Relaxed structures from a DFT study of these cases:
- the reaction SiMe3Cl → SiC3H9* + Cl* (SiMe3Cl = chlorotrimethylsilane) on bare W(110)
- the reaction SiMe3Cl → C3H8ClSi* + H* (by C-H scission; SiMe3Cl = chlorotrimethylsilane) on bare W(110)
- the reaction SiMe3Cl → SiMe3* + Cl* (SiMe3Cl = chlorotrimethylsilane) on bare W(110)
- chlorotrimethylsilane adsorbed on bare W(110)

They can include metastable forms and reference structures, such as a clean host or a free molecule. Learned potentials proposed many of the starting structures, and made any amorphous part.

A slab (C3ClH9SiW64), relaxed in r2SCAN+rVV10 with the first 32 atoms held:
78
Lattice="10.9511 0 0 -3.6504 10.3248 0 0 0 25" pbc="T T F"
W 0.913 1.291 6
W 3.65 1.291 6
W 6.388 1.291 6
W 9.126 1.291 6
W 0 3.872 6
W 2.738 3.872 6
W 5.476 3.872 6
W 8.213 3.872 6
W -0.913 6.453 6
W 1.825 6.453 6
W 4.563 6.453 6
W 7.301 6.453 6
W -1.825 9.034 6
W 0.913 9.034 6
W 3.65 9.034 6
W 6.388 9.034 6
W 0 0 8.235
W 2.738 0 8.235
W 5.476 0 8.235
W 8.213 0 8.235
W -0.913 2.581 8.235
W 1.825 2.581 8.235
W 4.563 2.581 8.235
W 7.301 2.581 8.235
W -1.825 5.162 8.235
W 0.913 5.162 8.235
W 3.65 5.162 8.235
W 6.388 5.162 8.235
W -2.738 7.744 8.235
W 0 7.744 8.235
W 2.738 7.744 8.235
W 5.476 7.744 8.235
W 0.913 1.291 10.481
W 3.652 1.29 10.476
W 6.388 1.292 10.474
W 9.125 1.291 10.48
W -0.001 3.872 10.477
W 2.739 3.873 10.48
W 5.466 3.878 10.483
W 8.213 3.871 10.474
W 1.834 6.447 10.483
W -0.911 6.453 10.475
W 4.563 6.453 10.479
W 7.302 6.451 10.476
W -1.825 9.034 10.48
W 0.911 9.034 10.472
W 3.649 9.035 10.475
W 6.388 9.034 10.48
W 5.476 0 12.64
W 8.212 0.009 12.64
W 10.95 -0.001 12.649
W 1.816 2.567 12.63
W 4.561 2.563 12.626
W 7.298 2.583 12.642
W 10.033 2.578 12.644
W -1.825 5.162 12.643
W 0.897 5.156 12.627
W 6.405 5.164 12.623
W -2.731 7.746 12.641
W 0 7.743 12.64
W 2.738 7.759 12.624
W 5.485 7.752 12.635
W -0.912 10.317 12.644
W 3.649 5.167 12.73
Cl 3.618 4.902 15.356
H 5.417 8.036 15.356
H 2.408 8.174 15.465
H 6.305 6.688 16.092
C 5.499 7.407 16.251
C 2.418 7.687 16.446
H 1.482 7.136 16.557
Si 3.891 6.588 16.662
H 5.788 8.071 17.072
H 2.443 8.482 17.198
C 3.926 5.761 18.324
H 4.768 5.072 18.403
H 3.007 5.203 18.509
H 4.03 6.514 19.11

A slab (C3ClH9SiW64), relaxed in r2SCAN+rVV10 with the first 32 atoms held:
78
Lattice="10.9511 0 0 -3.6504 10.3248 0 0 0 25" pbc="T T F"
W 0.913 1.291 6
W 3.65 1.291 6
W 6.388 1.291 6
W 9.126 1.291 6
W 0 3.872 6
W 2.738 3.872 6
W 5.476 3.872 6
W 8.213 3.872 6
W -0.913 6.453 6
W 1.825 6.453 6
W 4.563 6.453 6
W 7.301 6.453 6
W -1.825 9.034 6
W 0.913 9.034 6
W 3.65 9.034 6
W 6.388 9.034 6
W 0 0 8.235
W 2.738 0 8.235
W 5.476 0 8.235
W 8.213 0 8.235
W -0.913 2.581 8.235
W 1.825 2.581 8.235
W 4.563 2.581 8.235
W 7.301 2.581 8.235
W -1.825 5.162 8.235
W 0.913 5.162 8.235
W 3.65 5.162 8.235
W 6.388 5.162 8.235
W -2.738 7.744 8.235
W 0 7.744 8.235
W 2.738 7.744 8.235
W 5.476 7.744 8.235
W 8.205 3.857 10.446
W 0.911 1.285 10.471
W 3.65 1.289 10.478
W 6.385 1.292 10.47
W 9.135 1.282 10.474
W -0.006 3.876 10.477
W 2.735 3.875 10.479
W 5.47 3.871 10.48
W 7.311 6.441 10.479
W -0.921 6.457 10.488
W 1.826 6.454 10.484
W 4.567 6.458 10.475
W -1.833 9.036 10.511
W 0.923 9.041 10.46
W 3.654 9.036 10.476
W 6.405 9.026 10.495
W 2.747 0.018 12.64
W -0.916 2.613 12.594
W 1.826 2.587 12.626
W 4.574 2.577 12.64
W 7.304 2.585 12.62
W 0.978 5.13 12.645
W 9.115 5.148 12.647
W 6.392 5.165 12.623
W 2.734 7.733 12.644
W 5.469 7.73 12.639
W 1.816 10.317 12.632
W 4.526 10.313 12.606
W 3.656 5.169 12.652
W 0.053 7.76 12.656
W 8.188 7.798 12.76
W -3.646 10.311 12.776
H 10.05 0.991 14.376
Cl -1.285 6.661 14.536
Si -3.149 9.107 15.14
C 10.45 0.407 15.271
H 2.59 0.061 15.634
H 9.515 0.181 15.789
H 0.083 1.147 15.82
H 5.77 7.808 15.773
C -1.578 9.537 16.096
H 7.221 6.886 16.167
C 6.789 7.888 16.165
H -0.861 8.722 16.181
H -1.862 9.84 17.109
H 6.73 8.242 17.199

A slab (C3ClH9SiW64), relaxed in r2SCAN+rVV10 with the first 32 atoms held:
78
Lattice="10.9511 0 0 -3.6504 10.3248 0 0 0 25" pbc="T T F"
W 0.913 1.291 6
W 3.65 1.291 6
W 6.388 1.291 6
W 9.126 1.291 6
W 0 3.872 6
W 2.738 3.872 6
W 5.476 3.872 6
W 8.213 3.872 6
W -0.913 6.453 6
W 1.825 6.453 6
W 4.563 6.453 6
W 7.301 6.453 6
W -1.825 9.034 6
W 0.913 9.034 6
W 3.65 9.034 6
W 6.388 9.034 6
W 0 0 8.235
W 2.738 0 8.235
W 5.476 0 8.235
W 8.213 0 8.235
W -0.913 2.581 8.235
W 1.825 2.581 8.235
W 4.563 2.581 8.235
W 7.301 2.581 8.235
W -1.825 5.162 8.235
W 0.913 5.162 8.235
W 3.65 5.162 8.235
W 6.388 5.162 8.235
W -2.738 7.744 8.235
W 0 7.744 8.235
W 2.738 7.744 8.235
W 5.476 7.744 8.235
W 0.912 1.29 10.478
W 3.652 1.289 10.475
W 6.389 1.291 10.474
W 9.126 1.291 10.481
W -0.002 3.873 10.475
W 2.738 3.872 10.476
W 5.466 3.878 10.484
W 8.212 3.872 10.475
W 1.834 6.446 10.484
W -0.912 6.454 10.474
W 4.562 6.451 10.48
W 7.302 6.452 10.476
W -1.824 9.034 10.481
W 0.913 9.033 10.474
W 3.649 9.035 10.476
W 6.387 9.033 10.481
W 5.476 0 12.64
W 8.214 0.008 12.644
W 1.816 2.568 12.626
W 4.56 2.565 12.627
W 7.299 2.583 12.641
W 10.033 2.579 12.641
W -1.824 5.162 12.641
W 0.899 5.156 12.625
W 6.407 5.17 12.628
W -2.731 7.747 12.644
W 0.003 7.742 12.642
W 2.739 7.763 12.628
W 5.487 7.761 12.625
W -0.913 10.319 12.641
W 0.001 0.002 12.651
W 3.652 5.164 12.728
Cl 3.854 5.471 15.347
H 3.67 2.006 15.47
H 0.986 3.55 15.517
C 3.953 2.438 16.436
H 5.038 2.564 16.446
C 1.246 3.963 16.497
H 0.793 4.954 16.57
Si 3.076 4.035 16.748
H 3.686 1.71 17.209
H 0.791 3.321 17.257
C 3.544 4.802 18.373
H 4.626 4.91 18.461
H 3.091 5.787 18.492
H 3.199 4.169 19.194

A slab (C3ClH9SiW64), relaxed in r2SCAN+rVV10 with the first 32 atoms held:
78
Lattice="10.9511 0 0 -3.6504 10.3248 0 0 0 25" pbc="T T F"
W 0.913 1.291 6
W 3.65 1.291 6
W 6.388 1.291 6
W 9.126 1.291 6
W 0 3.872 6
W 2.738 3.872 6
W 5.476 3.872 6
W 8.213 3.872 6
W -0.913 6.453 6
W 1.825 6.453 6
W 4.563 6.453 6
W 7.301 6.453 6
W -1.825 9.034 6
W 0.913 9.034 6
W 3.65 9.034 6
W 6.388 9.034 6
W 0 0 8.235
W 2.738 0 8.235
W 5.476 0 8.235
W 8.213 0 8.235
W -0.913 2.581 8.235
W 1.825 2.581 8.235
W 4.563 2.581 8.235
W 7.301 2.581 8.235
W -1.825 5.162 8.235
W 0.913 5.162 8.235
W 3.65 5.162 8.235
W 6.388 5.162 8.235
W -2.738 7.744 8.235
W 0 7.744 8.235
W 2.738 7.744 8.235
W 5.476 7.744 8.235
W 0.914 1.293 10.475
W 3.652 1.289 10.476
W 6.389 1.292 10.47
W 9.124 1.293 10.479
W -0.008 3.875 10.485
W 2.735 3.874 10.475
W 5.467 3.879 10.481
W 8.203 3.868 10.461
W 1.823 6.446 10.491
W -0.911 6.451 10.482
W 4.554 6.457 10.484
W 7.293 6.452 10.48
W -1.818 9.033 10.476
W 0.916 9.042 10.465
W 3.66 9.034 10.482
W 6.387 9.035 10.474
W 0.002 0.012 12.633
W 8.199 0.022 12.632
W 1.814 2.575 12.631
W 4.565 2.562 12.613
W 7.3 2.587 12.637
W 10.036 2.57 12.63
W 6.419 5.156 12.607
W 2.741 7.761 12.645
W 8.187 7.783 12.604
W -0.915 10.311 12.641
W 1.823 10.317 12.631
W 0.946 5.116 12.652
W 3.638 5.155 12.749
W 9.1 5.169 12.672
W -0.007 7.767 12.667
W 5.481 7.759 12.745
H 3.803 4.211 14.647
Cl -0.331 6.043 14.572
H 6.429 7.934 14.642
Si 3.918 6.92 14.838
C 3.842 5.081 15.362
C 5.639 7.574 15.362
H 6.157 6.786 15.913
H 1.715 7.474 15.934
H 2.94 4.946 15.963
H 4.732 4.857 15.955
H 5.482 8.446 16.001
H 2.808 8.863 15.957
C 2.753 7.779 16.062
H 3.072 7.507 17.074

A slab (C3ClH9SiW64), relaxed in r2SCAN+rVV10 with the first 32 atoms held:
78
Lattice="10.9511 0 0 -3.6504 10.3248 0 0 0 25" pbc="T T F"
W 0.913 1.291 6
W 3.65 1.291 6
W 6.388 1.291 6
W 9.126 1.291 6
W 0 3.872 6
W 2.738 3.872 6
W 5.476 3.872 6
W 8.213 3.872 6
W -0.913 6.453 6
W 1.825 6.453 6
W 4.563 6.453 6
W 7.301 6.453 6
W -1.825 9.034 6
W 0.913 9.034 6
W 3.65 9.034 6
W 6.388 9.034 6
W 0 0 8.235
W 2.738 0 8.235
W 5.476 0 8.235
W 8.213 0 8.235
W -0.913 2.581 8.235
W 1.825 2.581 8.235
W 4.563 2.581 8.235
W 7.301 2.581 8.235
W -1.825 5.162 8.235
W 0.913 5.162 8.235
W 3.65 5.162 8.235
W 6.388 5.162 8.235
W -2.738 7.744 8.235
W 0 7.744 8.235
W 2.738 7.744 8.235
W 5.476 7.744 8.235
W 0.912 1.291 10.477
W 3.651 1.293 10.48
W 6.386 1.292 10.478
W 9.126 1.29 10.476
W -0.001 3.873 10.475
W 2.74 3.869 10.48
W 5.475 3.871 10.479
W 8.214 3.872 10.477
W -0.913 6.453 10.479
W 1.825 6.453 10.477
W 4.562 6.453 10.478
W 7.3 6.452 10.481
W -1.824 9.035 10.48
W 0.914 9.033 10.477
W 3.652 9.034 10.476
W 6.389 9.035 10.481
W 8.211 0 12.642
W 1.814 2.578 12.637
W 7.311 2.583 12.631
W 10.035 2.581 12.637
W -1.822 5.163 12.642
W 0.912 5.165 12.638
W 3.65 5.173 12.632
W 6.392 5.168 12.636
W -2.737 7.744 12.647
W 0 7.742 12.642
W 2.739 7.742 12.643
W 5.476 7.745 12.644
W -0.917 10.316 12.634
W 1.827 10.312 12.628
W 7.298 10.323 12.64
W 4.565 2.582 12.672
H 4.558 1.984 14.887
H 1.344 2.303 15.354
H 4.581 3.627 15.653
C 4.639 2.554 15.841
H -0.676 10.056 15.818
H 5.624 2.318 16.249
H 1.669 3.768 16.301
C 1.616 2.678 16.352
C 3.169 0.072 16.842
Si 3.226 1.927 16.894
H 0.8 2.403 17.024
H 0.466 9.958 17.163
H -1.274 10.002 17.48
Cl 3.596 2.538 18.838

A slab (C3ClH9SiW64), relaxed in r2SCAN+rVV10 with the first 32 atoms held:
78
Lattice="10.9511 0 0 -3.6504 10.3248 0 0 0 25" pbc="T T F"
W 0.913 1.291 6
W 3.65 1.291 6
W 6.388 1.291 6
W 9.126 1.291 6
W 0 3.872 6
W 2.738 3.872 6
W 5.476 3.872 6
W 8.213 3.872 6
W -0.913 6.453 6
W 1.825 6.453 6
W 4.563 6.453 6
W 7.301 6.453 6
W -1.825 9.034 6
W 0.913 9.034 6
W 3.65 9.034 6
W 6.388 9.034 6
W 0 0 8.235
W 2.738 0 8.235
W 5.476 0 8.235
W 8.213 0 8.235
W -0.913 2.581 8.235
W 1.825 2.581 8.235
W 4.563 2.581 8.235
W 7.301 2.581 8.235
W -1.825 5.162 8.235
W 0.913 5.162 8.235
W 3.65 5.162 8.235
W 6.388 5.162 8.235
W -2.738 7.744 8.235
W 0 7.744 8.235
W 2.738 7.744 8.235
W 5.476 7.744 8.235
W -1.814 9.046 10.448
W 0.911 1.296 10.479
W 3.647 1.293 10.47
W 6.387 1.287 10.475
W 9.123 1.285 10.475
W -0.004 3.873 10.48
W 2.738 3.873 10.478
W 5.472 3.859 10.461
W 8.211 3.87 10.484
W -0.919 6.457 10.477
W 1.829 6.456 10.472
W 4.559 6.46 10.511
W 7.295 6.459 10.487
W 0.924 9.029 10.474
W 3.664 9.022 10.494
W 6.403 9.029 10.479
W 5.476 0.039 12.607
W 8.223 0.011 12.637
W 1.832 2.573 12.64
W 4.566 2.592 12.632
W 7.31 2.587 12.644
W -1.773 5.111 12.644
W 3.636 5.148 12.643
W 0.907 5.16 12.625
W -0.029 7.736 12.596
W -2.728 7.758 12.649
W -0.914 10.321 12.62
W 7.3 10.319 12.625
W 10.035 2.572 12.651
W 6.391 5.106 12.656
W 2.753 7.746 12.773
W 5.42 7.749 12.756
H 1.513 8.288 14.379
Cl 6.98 6.729 14.538
Si 4.044 7.632 15.133
C 2.189 8.072 15.273
H 3.501 5.24 15.615
H 1.666 7.28 15.81
H 2.115 9.023 15.806
H 4.635 9.963 15.785
H 5.153 5.574 16.132
C 4.151 5.996 16.07
H 5.967 8.877 16.18
C 4.88 8.969 16.171
H 3.792 6.158 17.092
H 4.518 8.904 17.203

A slab (C3ClH9SiW64), relaxed in r2SCAN+rVV10 with the first 32 atoms held:
78
Lattice="10.9511 0 0 -3.6504 10.3248 0 0 0 25" pbc="T T F"
W 0.913 1.291 6
W 3.65 1.291 6
W 6.388 1.291 6
W 9.126 1.291 6
W 0 3.872 6
W 2.738 3.872 6
W 5.476 3.872 6
W 8.213 3.872 6
W -0.913 6.453 6
W 1.825 6.453 6
W 4.563 6.453 6
W 7.301 6.453 6
W -1.825 9.034 6
W 0.913 9.034 6
W 3.65 9.034 6
W 6.388 9.034 6
W 0 0 8.235
W 2.738 0 8.235
W 5.476 0 8.235
W 8.213 0 8.235
W -0.913 2.581 8.235
W 1.825 2.581 8.235
W 4.563 2.581 8.235
W 7.301 2.581 8.235
W -1.825 5.162 8.235
W 0.913 5.162 8.235
W 3.65 5.162 8.235
W 6.388 5.162 8.235
W -2.738 7.744 8.235
W 0 7.744 8.235
W 2.738 7.744 8.235
W 5.476 7.744 8.235
W 0.913 1.29 10.477
W 3.655 1.282 10.487
W 6.399 1.293 10.46
W 9.125 1.294 10.475
W -0.003 3.871 10.475
W 2.736 3.87 10.47
W 5.469 3.878 10.483
W 8.215 3.871 10.471
W -0.911 6.442 10.46
W 1.824 6.445 10.482
W 4.555 6.459 10.489
W 7.293 6.456 10.483
W -1.816 9.032 10.486
W 0.916 9.032 10.49
W 3.658 9.038 10.482
W 6.389 9.036 10.47
W 8.195 0.004 12.629
W 1.827 2.579 12.63
W 4.565 2.571 12.604
W 7.296 2.571 12.634
W 10.035 2.583 12.635
W 6.422 5.139 12.612
W -1.816 5.17 12.634
W 0.904 5.179 12.629
W -2.727 7.744 12.603
W -3.649 10.324 12.63
W 2.678 0.043 12.669
W 3.643 5.14 12.75
W 0.02 7.714 12.67
W 2.779 7.714 12.664
W 1.86 10.316 12.671
W 5.496 7.757 12.75
H 3.794 4.177 14.636
H 6.457 7.929 14.634
Cl 0.334 9.443 14.556
Si 3.955 6.883 14.852
C 3.897 5.037 15.358
C 5.677 7.551 15.356
H 4.816 4.793 15.895
H 6.211 6.766 15.896
H 3.029 4.906 16.007
H 1.787 7.331 16.035
H 5.514 8.416 16.003
H 2.813 8.78 16.033
C 2.812 7.694 16.126
H 3.185 7.431 17.121

A slab (C3ClH9SiW64), relaxed in r2SCAN+rVV10 with the first 32 atoms held:
78
Lattice="10.9511 0 0 -3.6504 10.3248 0 0 0 25" pbc="T T F"
W 0.913 1.291 6
W 3.65 1.291 6
W 6.388 1.291 6
W 9.126 1.291 6
W 0 3.872 6
W 2.738 3.872 6
W 5.476 3.872 6
W 8.213 3.872 6
W -0.913 6.453 6
W 1.825 6.453 6
W 4.563 6.453 6
W 7.301 6.453 6
W -1.825 9.034 6
W 0.913 9.034 6
W 3.65 9.034 6
W 6.388 9.034 6
W 0 0 8.235
W 2.738 0 8.235
W 5.476 0 8.235
W 8.213 0 8.235
W -0.913 2.581 8.235
W 1.825 2.581 8.235
W 4.563 2.581 8.235
W 7.301 2.581 8.235
W -1.825 5.162 8.235
W 0.913 5.162 8.235
W 3.65 5.162 8.235
W 6.388 5.162 8.235
W -2.738 7.744 8.235
W 0 7.744 8.235
W 2.738 7.744 8.235
W 5.476 7.744 8.235
W 0.912 1.288 10.481
W 3.65 1.293 10.484
W 6.386 1.299 10.482
W 9.115 1.295 10.482
W -0.002 3.873 10.475
W 2.74 3.874 10.475
W 5.488 3.877 10.469
W 8.218 3.87 10.479
W -0.913 6.452 10.481
W 1.825 6.455 10.474
W 4.563 6.453 10.475
W 7.303 6.454 10.482
W -1.834 9.035 10.479
W 0.906 9.034 10.478
W 3.651 9.033 10.472
W 6.386 9.037 10.476
W 0.001 0.01 12.648
W -0.914 2.589 12.636
W 1.782 2.617 12.636
W 3.632 5.144 12.649
W -1.825 5.174 12.639
W 0.916 5.175 12.646
W 6.399 5.155 12.622
W -0.001 7.745 12.643
W -2.722 7.753 12.64
W 2.711 7.756 12.641
W 1.856 10.289 12.633
W 4.559 10.305 12.637
W 2.714 0.024 12.681
W 4.528 2.544 12.659
W 7.3 2.575 12.717
W 5.465 7.758 12.654
H 5.11 6.046 13.721
C 4.401 0.995 14.379
H 5.138 0.14 14.621
H 3.418 0.58 14.755
Cl 6.998 2.601 15.389
H 4.248 4.41 15.603
Si 4.976 2.05 15.834
H 2.945 3.376 16.18
C 4.017 3.575 16.264
H 5.769 0.076 17.099
C 5.156 0.951 17.323
H 4.239 3.866 17.294
H 4.171 0.604 17.646
H 5.614 1.489 18.155

A slab (C3ClH9SiW64), relaxed in r2SCAN+rVV10 with the first 32 atoms held:
78
Lattice="10.9511 0 0 -3.6504 10.3248 0 0 0 25" pbc="T T F"
W 0.913 1.291 6
W 3.65 1.291 6
W 6.388 1.291 6
W 9.126 1.291 6
W 0 3.872 6
W 2.738 3.872 6
W 5.476 3.872 6
W 8.213 3.872 6
W -0.913 6.453 6
W 1.825 6.453 6
W 4.563 6.453 6
W 7.301 6.453 6
W -1.825 9.034 6
W 0.913 9.034 6
W 3.65 9.034 6
W 6.388 9.034 6
W 0 0 8.235
W 2.738 0 8.235
W 5.476 0 8.235
W 8.213 0 8.235
W -0.913 2.581 8.235
W 1.825 2.581 8.235
W 4.563 2.581 8.235
W 7.301 2.581 8.235
W -1.825 5.162 8.235
W 0.913 5.162 8.235
W 3.65 5.162 8.235
W 6.388 5.162 8.235
W -2.738 7.744 8.235
W 0 7.744 8.235
W 2.738 7.744 8.235
W 5.476 7.744 8.235
W 0.913 1.29 10.477
W 3.655 1.282 10.487
W 6.399 1.293 10.46
W 9.125 1.294 10.475
W -0.003 3.871 10.475
W 2.736 3.87 10.47
W 5.469 3.878 10.483
W 8.215 3.871 10.471
W -0.911 6.442 10.46
W 1.824 6.445 10.482
W 4.555 6.459 10.489
W 7.293 6.456 10.483
W -1.816 9.032 10.486
W 0.916 9.032 10.49
W 3.658 9.038 10.482
W 6.389 9.036 10.47
W 8.195 0.004 12.629
W 1.827 2.579 12.63
W 4.565 2.571 12.604
W 7.296 2.571 12.635
W 10.035 2.583 12.635
W 6.422 5.139 12.612
W -1.816 5.17 12.634
W 0.904 5.179 12.629
W -2.727 7.744 12.603
W -3.649 10.323 12.63
W 2.678 0.043 12.669
W 3.643 5.14 12.75
W 0.019 7.714 12.67
W 2.779 7.714 12.664
W 5.496 7.757 12.75
W 1.86 10.316 12.671
H 3.797 4.176 14.635
H 6.455 7.932 14.634
Cl 0.334 9.442 14.556
Si 3.955 6.883 14.852
C 3.896 5.037 15.357
C 5.677 7.551 15.356
H 4.814 4.795 15.897
H 6.212 6.765 15.893
H 3.026 4.905 16.003
H 1.787 7.331 16.034
H 5.514 8.414 16.005
H 2.813 8.78 16.034
C 2.811 7.693 16.126
H 3.184 7.429 17.121
